Relaxed surfaces of N9Sc6Hf2K (P-3m1)

Miller indices refer to the conventional cell with roughly a = 3.2 Å, c = 24.2 Å. A slab's termination, or an adsorbate's site, needn't be the most stable one. Unless it was free, the lattice is the bulk crystal's, which may come from another functional.

A (0001) slab (4 Hf, 2 K, 18 N and 12 Sc atoms), relaxed in r2SCAN:
36
Lattice="3.2078 0 0 0 5.556 0 0 0 40.1677" pbc="T T F"
K 0 0.062 8.013
N 1.604 4.655 9.909
N 0 1.824 9.958
Hf 1.604 0.935 10.935
Hf 0 3.686 10.852
N 1.604 2.783 12.331
N 0 5.551 12.355
Sc 0 1.855 13.615
Sc 1.604 4.626 13.599
N 1.604 0.93 14.915
N 0 3.7 14.917
Sc 1.604 2.779 16.2
Sc 0 5.555 16.198
N 0 1.851 17.501
N 1.604 4.631 17.498
Sc 1.604 0.926 18.788
Sc 0 3.704 18.79
N 1.604 2.779 20.083
N 0 5.555 20.084
Sc 0 1.852 21.379
Sc 1.604 4.63 21.378
N 1.604 0.927 22.666
N 0 3.703 22.669
Sc 1.604 2.779 23.97
Sc 0 5.555 23.968
N 0 1.848 25.252
N 1.604 4.634 25.25
Sc 1.604 0.923 26.553
Sc 0 3.708 26.569
N 1.604 2.783 27.813
N 0 5.551 27.837
Hf 0 1.843 29.233
Hf 1.604 4.648 29.315
N 1.604 0.954 30.21
N 0 3.68 30.258
K 1.604 2.716 32.155

A (0001) slab (2 Hf, 1 K, 9 N and 6 Sc atoms), relaxed in r2SCAN with the first 11 atoms held:
18
Lattice="3.2078 0 0 -1.6039 2.778 0 0 0 38.0328" pbc="T T F"
N 1.604 0.926 12.773
Sc 0 0 14.067
N 0 1.852 15.361
Sc 1.604 0.926 16.655
N 0 0 17.949
Sc 0 1.852 19.243
N 1.604 0.926 20.537
Sc 0 0 21.831
N 0 1.852 23.124
Sc 1.604 0.926 24.42
N 0 0 25.702
N 0 1.852 7.889
Hf 1.604 0.926 8.708
N 0 0 10.243
Sc 0 1.852 11.439
Hf 0 1.852 27.092
N 1.604 0.926 28.137
K 0 0 30.112
